Relaxed surfaces of MgHfNa2Te4 (P2/m)

Miller indices refer to the conventional cell with roughly a = 7.2 Å, b = 4.2 Å, c = 7.9 Å, beta = 107.7°. A slab's termination, or an adsorbate's site, needn't be the most stable one. Unless it was free, the lattice is the bulk crystal's, which may come from another functional.

A (111) slab (4 Hf, 4 Mg, 8 Na and 16 Te atoms), relaxed in r2SCAN+rVV10:
32
Lattice="8.4435 0 0 -0.0147 8.8267 0 0 0 24.3893" pbc="T T F"
Te 4.259 3.893 7.262
Te 8.345 4.063 7.426
Na 2.075 6.415 7.525
Te 8.368 0.121 7.577
Na 6.3 6.422 7.663
Te 4.287 0.048 7.765
Mg 2.049 2.125 7.948
Hf 6.379 2.157 8.007
Na 4.201 4.454 10.439
Na 8.425 4.441 10.498
Mg 0.012 0.019 10.574
Hf 4.152 8.772 10.61
Te 2.153 2.033 10.761
Te 6.257 2.086 10.755
Te 2.116 6.783 10.771
Te 6.287 6.866 10.814
Te 4.23 0.048 13.619
Te 0.089 4.745 13.634
Te 4.193 4.798 13.629
Te 0.044 8.792 13.576
Mg 6.334 6.812 13.815
Hf 2.179 6.885 13.78
Na 6.364 2.39 13.891
Na 2.145 2.377 13.95
Mg 4.297 4.705 16.442
Hf 8.411 4.674 16.383
Te 2.06 6.783 16.624
Na 0.046 0.408 16.727
Te 6.421 6.71 16.813
Na 4.271 0.416 16.864
Te 6.444 2.768 16.964
Te 2.087 2.937 17.127

A (10-1) slab (3 Hf, 3 Mg, 6 Na and 12 Te atoms), relaxed in r2SCAN+rVV10 with the first 8 atoms held:
24
Lattice="4.1935 0 0 0 8.8664 0 0 0 30.4744" pbc="T T F"
Te 0 8.861 13.601
Na 2.097 2.403 13.663
Te 0 4.811 13.726
Hf 2.097 6.836 13.663
Te 2.097 6.857 16.555
Na 0 0.373 16.714
Mg 0 4.806 16.714
Te 2.097 2.756 16.873
Te 0 3.991 7.259
Te 0 0.139 7.422
Na 2.097 6.484 7.599
Hf 2.097 2.097 7.882
Na 0 4.525 10.541
Te 2.097 2.094 10.582
Mg 0 8.786 10.607
Te 2.097 6.843 10.681
Te 0 0.759 19.732
Te 0 4.808 19.697
Hf 2.097 2.788 19.873
Na 2.097 7.203 20.102
Mg 0 0.58 22.625
Te 2.097 2.744 22.68
Na 0 5.229 22.988
Te 2.097 7.587 23.169
